Relaxed structures: amorphous C61B39 at 3.122 g/cm³

A learned potential made each cell by melting and quenching, and DFT then relaxed it at 0 K.

A cell of the glass, at a fixed density (B38C60), relaxed in r2SCAN+rVV10:
98
Lattice="8.4427 0 0 0 8.4427 0 0 0 8.4427" pbc="T T T"
C 5.154 7.818 0.026
C 4.686 1.865 0.051
B 7.5 4.094 0.1
C 0.968 6.167 0.243
C 2.552 6.161 0.23
C 0.604 0.102 0.509
C 2.068 0.18 0.451
C 1.972 3.947 0.534
B 4.574 4.577 0.619
C 6.457 7.408 0.662
C 5.238 3.099 0.781
C 3.04 4.868 0.758
C 6.704 2.962 0.884
C 2.562 1.373 1.104
C 4.274 8.186 1.116
C 4.032 1.156 1.206
B 0.676 4.427 1.284
B 2.609 7.315 1.292
C 6.508 6.112 1.397
B 7.239 1.714 1.645
C 0.623 5.978 1.642
C 5.446 5.31 1.728
B 7.907 3.389 1.823
B 6.78 8.414 1.913
B 0.089 0.336 1.982
B 1.795 2.095 2.142
C 7.691 6.071 2.212
C 3.909 7.487 2.234
B 5.056 2.955 2.348
B 2.46 4.494 2.335
C 0.232 1.988 2.364
C 1.567 6.768 2.51
B 4.472 1.495 2.669
B 4.956 6.527 2.786
B 6.116 1.728 3.019
B 7.838 4.722 2.983
B 7.705 7.445 2.986
C 2.397 3.153 3.055
B 5.294 4.465 3.125
C 0.767 7.853 3.137
C 6.048 7.737 3.27
C 2.061 5.683 3.431
B 3.753 8.416 3.475
B 3.867 2.925 3.551
C 5.293 0.565 3.78
C 8.415 2.279 3.824
C 4.497 5.631 3.946
C 6.942 2.654 4.122
C 6.666 4.18 4.131
C 0.833 4.878 4.055
B 1.248 3.291 4.17
C 3.177 6.005 4.52
C 1.211 8.325 4.451
C 2.658 0.235 4.563
B 7.773 5.182 4.582
B 6.72 7.343 4.572
B 0.292 1.108 4.785
B 5.401 4.98 4.944
C 3.475 7.473 4.907
C 4.123 2.309 4.986
C 5.198 1.244 5.143
C 2.901 1.531 5.352
C 6.429 2.032 5.425
C 1.87 2.587 5.516
B 0.665 5.634 5.493
B 7.793 8.178 5.532
B 7.642 6.49 5.635
C 0.79 7.314 5.605
B 5.767 6.604 5.785
C 3.142 5.259 5.932
B 7.624 1.228 5.967
B 2.183 4.002 6.004
C 4.459 7.517 5.999
B 0.668 2.057 6.288
C 4.522 4.71 6.3
C 4.692 0.486 6.398
B 4.44 3.087 6.384
C 5.98 2.912 6.462
C 0.928 4.622 6.604
C 3.287 1.047 6.733
C 1.369 7.634 6.911
C 6.94 3.728 7.006
C 6.888 6.309 6.962
B 8.423 3.503 7.067
B 2.849 6.358 7.128
C 2.325 0.104 7.399
B 7.093 0.47 7.41
C 3.586 2.291 7.543
B 4.717 6.731 7.465
C 6.538 5.013 7.607
C 5.034 5.185 7.631
C 5.493 0.683 7.687
C 0.734 2.223 7.81
C 7.348 7.393 7.861
B 0.804 4.783 8.055
C 0.388 7.354 8.082
C 8.357 1.157 8.176
B 2.221 2.543 8.428

A cell of the glass, at a fixed density (B40C62), relaxed in r2SCAN+rVV10:
102
Lattice="8.5548 0 0 0 8.5548 0 0 0 8.5548" pbc="T T T"
C 2.733 5.929 0.064
B 0.727 2.24 0.238
C 5.027 2.168 0.157
C 8.393 3.516 0.165
B 0.537 7.45 0.152
B 2.442 2.25 0.514
C 3.057 3.66 0.477
C 2.032 7.175 0.502
C 4.578 7.87 0.535
B 3.05 8.372 0.579
C 4.986 6.484 0.753
C 7.192 3.092 0.946
C 0.817 4.403 0.928
C 3.771 5.761 1.172
C 6.459 0.85 1.307
C 8.39 8.135 1.319
C 3.954 4.338 1.409
C 7.22 5.594 1.428
C 5.056 1.485 1.505
C 4.384 0.196 1.635
B 0.137 1.249 1.59
B 6.503 4.311 1.608
C 1.491 2.166 1.718
B 0.114 5.449 1.798
B 6.175 6.676 1.845
C 7.319 1.916 1.892
C 6.959 8.123 1.916
B 2.255 7.874 1.999
C 1.222 3.532 2.153
C 5.075 3.897 2.228
B 2.98 6.453 2.393
C 0.78 8.305 2.445
B 1.551 1.069 2.741
C 5.172 2.469 2.684
B 2.347 4.081 3.006
B 3.821 8.256 2.959
C 5.366 6.234 3.104
C 6.66 2.283 3.221
C 0.676 5.558 3.221
B 0.261 3.978 3.303
C 2.217 5.567 3.363
C 7.224 8.292 3.379
B 5.315 4.792 3.537
B 3.93 2.175 3.57
C 0.076 7.943 3.69
C 7.456 3.515 3.816
C 4.64 7.196 3.78
C 3.412 0.813 3.991
C 3.049 3.268 4.041
C 0.031 6.484 4.09
B 6.738 1.035 4.175
C 1.9 1.094 4.244
B 6.088 7.741 4.241
C 6.663 4.633 4.434
B 3.903 4.377 4.67
C 2.869 5.751 4.687
C 0.662 0.288 4.804
B 1.796 2.563 4.81
C 0.113 3.051 4.81
B 7.178 6.074 4.759
C 3.834 6.84 4.943
B 8.251 1.523 5.066
C 5.724 0.315 5.24
B 5.538 3.99 5.218
C 4.242 0.676 5.344
C 0.449 6.439 5.462
C 3.408 8.041 5.78
B 6.765 1.36 5.898
B 2.818 4.756 5.941
B 6.515 7.389 5.905
C 0.445 7.838 5.892
B 1.819 5.949 5.99
C 5.836 2.631 6.053
C 4.444 1.918 6.226
B 0.146 3.75 6.196
C 2.025 2.78 6.413
C 4.186 6.91 6.372
B 2.072 7.702 6.413
B 4.244 4.41 6.478
C 3.5 2.893 6.615
B 0.068 5.476 6.748
C 7.816 7.855 6.715
B 1.562 4.396 6.982
C 5.455 7.132 7.007
B 3.181 6.062 7.121
C 7.586 0.674 7.263
C 6.374 3.495 7.257
C 7.802 3.863 7.321
C 5.343 4.618 7.49
B 4.4 1.139 7.64
B 1.692 1.754 7.587
C 8.2 6.703 7.718
B 1.797 8.476 7.834
C 5.243 8.352 7.889
C 5.667 5.977 8.003
B 4.24 3.495 8.052
B 0.259 0.744 8.227
C 2.934 1.035 8.22
B 6.454 0.62 8.313
C 6.235 2.775 8.5
C 1.982 4.623 8.543
B 7.117 5.992 8.499

A cell of the glass, at a fixed density (B38C60), relaxed in r2SCAN+rVV10:
98
Lattice="8.4427 0 0 0 8.4427 0 0 0 8.4427" pbc="T T T"
B 2.534 6.23 0.02
C 2.05 0.168 0.326
C 4.075 5.951 0.28
C 6.972 5.082 0.422
C 7.669 3.855 0.5
B 0.916 1.092 0.743
B 0.794 4.104 0.829
C 7.716 0.787 0.938
B 1.144 5.874 0.947
C 7.472 7.796 0.931
C 5.176 1.502 1.108
B 1.661 2.66 1.238
C 3.218 3.029 1.338
C 4.588 5.275 1.356
B 6.115 7.131 1.37
B 4.419 8.392 1.403
C 6.02 5.57 1.482
C 6.702 1.617 1.648
C 2.314 6.739 1.625
B 8.301 6.682 1.55
C 2.767 8.153 1.561
C 7.322 3.027 1.679
C 4.18 2.142 2.128
C 3.846 4.304 2.163
B 0.379 3.052 2.347
B 1.15 1.453 2.411
C 5.242 7.73 2.459
C 6.487 3.728 2.607
B 0.756 4.796 2.604
C 2.365 0.558 2.768
B 4.936 3.352 2.812
C 6.558 5.166 2.814
C 2.115 5.949 2.808
C 7.958 5.865 2.863
C 6.598 1.362 3.108
C 2.857 4.816 3.1
C 3.46 1.523 3.327
B 4.639 6.775 3.47
B 7.952 0.909 3.628
B 5.699 0.252 3.679
C 0.478 2.053 3.791
B 6.139 2.755 3.797
B 0.316 3.656 3.913
C 5.519 5.541 3.903
C 2.172 8.132 3.921
B 1.469 6.757 3.996
C 8.262 6.501 4.129
C 4.304 0.636 4.262
B 2.373 4.079 4.331
C 3.619 7.689 4.264
C 2.777 2.573 4.426
B 5.015 4.108 4.394
C 8.048 7.982 4.412
C 6.576 7.979 4.813
C 1.53 1.903 4.863
B 6.225 6.421 5.034
C 7.944 4.094 5.133
C 1.756 0.48 5.163
C 6.683 3.263 5.155
C 7.709 5.626 5.288
C 1.887 6.452 5.466
C 3.195 7.165 5.637
C 0.479 8.338 5.633
C 4.181 1.18 5.652
C 3.573 2.542 5.738
C 2.077 4.99 5.716
C 4.375 3.837 5.76
C 6.599 0.387 6.037
B 6.762 1.964 6.066
C 4.061 6.229 6.139
B 2.976 0.244 6.179
B 1.244 2.54 6.276
C 5.802 3.898 6.315
C 3.501 4.914 6.308
C 0.166 3.614 6.452
C 5.35 6.588 6.479
C 0.935 7.155 6.485
B 8.024 0.558 6.622
B 6.336 5.393 6.601
B 5.332 1.18 6.655
B 8.382 5.988 6.718
C 1.011 4.762 6.821
B 5.819 7.985 7.151
B 2.782 2.275 7.279
C 6.056 2.747 7.26
B 7.715 2.97 7.627
C 2.987 0.697 7.71
B 1.898 7.57 7.657
C 7.213 5.976 7.838
B 3.317 4.656 7.882
B 8.219 1.361 7.995
B 4.509 0.456 8.14
B 1.106 2.315 8.068
C 1.635 4.913 8.158
C 6.712 7.306 8.248
B 4.995 2.436 8.3
C 3.638 3.196 8.337
B 4.926 7.211 8.403

A cell of the glass, at a fixed density (B40C62), relaxed in r2SCAN+rVV10:
102
Lattice="8.5548 0 0 0 8.5548 0 0 0 8.5548" pbc="T T T"
C 1.688 5.149 0.146
B 1.979 8.553 0.138
C 4.873 0.636 0.229
C 4.044 4.629 0.211
B 6.375 7.29 0.268
B 2.718 2.377 0.488
C 2.994 5.72 0.622
C 6.836 5.815 0.633
C 4.808 7.673 0.583
B 6.375 2.903 0.735
B 6.228 1.201 0.922
C 7.888 1.229 0.984
C 3.75 1.295 1.037
C 8.295 6.062 1.214
C 1.355 4.243 1.287
C 2.823 0.135 1.365
B 7.927 3.517 1.466
B 7.3 8.355 1.507
C 2.081 3.12 1.722
B 4.551 4.622 1.684
C 5.985 5.282 1.735
B 5.755 7.623 1.846
C 0.229 4.776 1.926
C 5.665 2.297 1.969
B 3.709 7.552 2.012
C 3.103 6.105 2.102
B 1.648 0.565 2.229
C 8.336 2.156 2.163
C 8.234 7.287 2.198
C 4.271 1.973 2.269
B 6.367 3.746 2.31
C 1.293 2.089 2.505
B 6.062 0.928 2.822
B 3.47 3.274 2.755
C 6.054 6.323 2.756
C 0.805 8.035 2.887
B 3.837 5.158 3.199
C 0.735 4.829 3.339
B 2.161 5.608 3.332
C 7.426 6.665 3.305
C 4.556 0.984 3.442
B 7.305 2.166 3.442
C 3.939 8.223 3.367
C 5.092 5.959 3.792
B 1.716 7.211 3.908
C 1.567 2.391 3.983
B 6.423 3.725 4.014
C 8.267 5.659 4.039
B 0.172 0.153 4.178
B 6.796 0.726 4.294
C 3.071 2.722 4.26
C 0.836 3.669 4.326
C 2.971 8.003 4.322
B 7.295 7.706 4.441
B 4.685 7.171 4.67
C 0.913 1.339 4.825
C 4.026 1.576 4.761
B 7.944 3.357 4.83
C 7.352 4.794 4.838
B 5.796 5.056 4.791
C 0.619 6.425 4.911
B 3.155 5.152 4.99
B 7.949 1.669 5.09
C 5.942 8.092 5.178
C 3.107 0.471 5.348
C 3.248 3.649 5.421
C 0.001 7.632 5.42
B 5.144 3.72 5.551
B 1.506 4.225 5.683
C 4.017 6.223 5.835
C 1.787 0.922 5.929
C 1.097 5.728 6.099
C 7.43 2.468 6.24
B 6.873 5.538 6.223
B 7.093 7.194 6.162
B 4.684 1.944 6.321
C 5.16 5.302 6.281
B 1.055 8.154 6.429
B 5.919 0.044 6.646
C 6.042 2.831 6.559
B 3.712 8.413 6.64
C 3.409 2.78 6.728
C 1.864 6.891 6.755
C 2.067 2.006 6.887
C 1.175 3.215 6.943
C 3.311 6.95 6.937
B 8.402 5.642 7.112
C 4.713 0.676 7.311
C 8.356 2.693 7.4
C 6.987 7.996 7.53
B 5.181 4.762 7.716
B 8.389 8.551 7.681
C 1.952 4.06 7.806
C 6.119 3.494 7.897
B 7.067 4.905 7.941
C 3.255 3.574 8.005
C 1.077 7.5 8.016
C 0.158 1.409 8.232
C 1.721 1.454 8.253
C 7.668 3.566 8.363
B 3.762 6.772 8.384
C 0.546 6.144 8.485

A cell of the glass, at a fixed density (B38C60), relaxed in r2SCAN+rVV10:
98
Lattice="8.4427 0 0 0 8.4427 0 0 0 8.4427" pbc="T T T"
C 3.822 2.143 0.176
C 5.184 4.575 0.16
C 1.027 4.839 0.242
B 3.235 3.543 0.408
B 5.576 6.962 0.358
C 8.423 7.73 0.387
B 3.261 8.001 0.384
C 7.539 2.722 0.827
B 6.243 5.561 0.891
C 2.562 6.683 1.035
B 6.288 1.884 1.163
C 4.078 4.503 1.218
C 3.593 0.277 1.743
C 3.595 1.753 1.682
C 0.878 4.481 1.695
C 3.673 5.892 1.698
C 5.025 6.604 1.743
B 0.209 7.591 1.839
C 2.22 2.135 2.075
B 8.289 3.3 2.05
C 6.247 0.562 2.158
C 6.983 5.263 2.191
B 4.925 8.111 2.198
C 1.64 7.068 2.258
B 1.759 3.514 2.438
C 4.572 3.897 2.511
C 1.56 1.043 2.568
C 5.928 2.041 2.612
C 8.268 4.953 2.631
C 2.423 8.331 2.602
C 4.509 2.402 2.704
C 7.533 8.311 2.691
B 5.998 6.268 2.904
B 0.099 1.019 2.999
C 3.216 5.658 3.099
B 5.7 4.673 3.304
C 8.204 2.456 3.389
C 1.919 6.15 3.52
C 3.88 4.568 3.634
C 6.786 7.448 3.65
C 6.788 2.578 3.784
C 4.254 7.499 3.922
C 1.824 3.612 4.018
B 1.033 4.962 4.04
B 5.503 8.332 3.999
C 3.952 1.991 4.061
C 2.947 8.024 4.072
B 2.66 1.075 4.185
B 4.733 5.963 4.261
C 6.45 3.965 4.401
B 7.689 5.084 4.416
C 0.81 2.658 4.518
B 3.334 3.503 4.614
C 7.535 6.654 4.596
C 2.011 7.075 4.715
C 4.985 1.246 4.848
B 6.461 1.572 4.878
C 1.362 1.344 4.996
B 0.47 7.409 5.134
C 0.255 0.444 5.233
C 0.295 4.686 5.533
C 0.386 3.273 5.78
B 5.638 4.003 5.803
C 5.202 5.743 5.801
B 6.53 6.477 5.782
C 7.498 0.989 5.852
C 4.42 0.937 6.139
B 2.717 6.919 6.098
C 3.986 3.562 6.156
B 2.01 1.383 6.505
B 7.713 2.434 6.535
B 3.608 2.127 6.617
C 0.13 5.468 6.608
C 0.186 6.889 6.6
B 3.797 8.082 6.618
B 1.605 2.988 6.709
B 2.788 4.314 6.776
B 4.232 6.521 6.821
C 6.433 3.209 6.898
C 7.17 7.136 6.948
C 6.898 0.171 6.985
B 4.602 4.839 7.102
C 2.776 5.753 7.147
B 2.162 8.281 7.327
B 5.423 0.575 7.39
C 1.013 7.299 7.797
B 7.552 3.579 7.936
C 8.165 5.006 7.941
C 4.59 7.66 7.96
B 2.561 1.227 8.14
C 1.349 2.241 8.128
B 7.816 0.547 8.18
C 8.35 2.032 8.169
C 1.863 3.68 8.165
C 1.858 6.095 8.337
C 5.246 1.82 8.368
B 5.976 3.257 8.417
B 7.315 6.508 8.379

A cell of the glass, at a fixed density (B40C62), relaxed in r2SCAN+rVV10:
102
Lattice="8.5548 0 0 0 8.5548 0 0 0 8.5548" pbc="T T T"
C 1.819 7.443 0.021
B 7.856 0.458 0.292
C 5.658 2.318 0.406
C 5.736 0.93 0.629
C 3.454 1.794 0.61
C 3.228 7.145 0.558
B 1.893 1.423 0.651
C 8.092 2.991 0.741
B 0.878 6.366 0.688
B 7.955 5.659 0.89
B 6.484 4.982 1.04
C 3.119 5.657 1.026
C 6.489 6.586 1.114
B 1.034 2.77 1.247
B 4.478 2.834 1.217
B 8.027 7.186 1.341
B 7.672 4.12 1.72
C 1.765 5.482 1.654
C 3.922 8.081 1.707
C 8.113 0.068 1.758
C 5.38 0.182 1.814
B 3.064 0.902 1.799
C 1.465 4.053 2.142
C 3.943 5.554 2.214
B 5.491 5.792 2.236
B 6.745 7.924 2.221
C 1.583 1.419 2.306
C 6.093 4.298 2.39
C 4.811 3.487 2.521
B 4.191 6.913 2.778
C 0.629 0.336 2.872
C 0.123 4.232 2.884
B 1.336 6.345 2.882
B 5.727 0.933 3.099
B 3.057 8.05 3.065
C 2.484 3.722 3.216
C 3.814 4.419 3.182
B 7.355 1.716 3.382
B 2.47 2.172 3.427
C 1.599 7.773 3.382
B 5.414 2.473 3.472
C 8.146 3.012 3.628
B 7.013 4.095 3.596
C 5.495 6.643 3.649
C 6.851 7.179 3.579
C 0.364 5.504 3.71
C 7.615 6.042 4.015
C 8.288 0.695 4.163
B 4.215 7.703 4.228
C 4.967 0.435 4.253
C 4.16 4.841 4.635
C 0.533 2.781 4.697
B 1.87 3.601 4.693
C 5.427 5.664 4.743
B 7.335 8.177 4.658
C 6.824 5.12 4.75
C 2.997 1.627 4.859
C 5.238 2.664 4.959
B 1.749 7.727 5.062
C 0.518 1.405 5.246
C 4.513 1.367 5.247
B 0.753 5.359 5.261
C 3.331 7.242 5.361
C 1.901 0.712 5.492
C 4.192 3.614 5.486
B 3.094 5.669 5.492
C 2.865 2.934 5.659
C 0.463 3.832 5.781
B 5.529 6.681 5.915
C 6.183 3.12 6.043
B 7.419 4.319 5.957
C 0.755 6.786 5.975
C 6.667 7.935 6.027
C 5.071 3.803 6.613
B 8.226 7.7 6.587
C 4.779 0.961 6.664
C 8.507 1.652 6.652
B 3.757 6.72 6.706
C 6.197 0.598 6.833
C 2.349 0.842 6.93
B 7.032 2.096 6.884
C 2.32 2.435 6.981
C 0.816 2.926 6.975
C 2.754 5.469 6.991
B 3.693 8.513 7.012
B 6.764 6.596 7.089
C 7.419 5.167 7.308
B 5.162 6.15 7.428
B 1.416 6.261 7.378
C 0.127 0.403 7.532
C 5.009 4.612 7.756
B 4.522 1.701 8.034
C 1.508 0.303 8.109
C 0.226 5.251 8.086
C 4.23 7.381 8.063
C 6.387 0.179 8.219
C 6.41 4.365 8.227
C 6.88 2.87 8.328
B 0.485 3.72 8.253
B 3.369 4.665 8.296
B 2.614 3.006 8.439
B 5.911 7.264 8.42
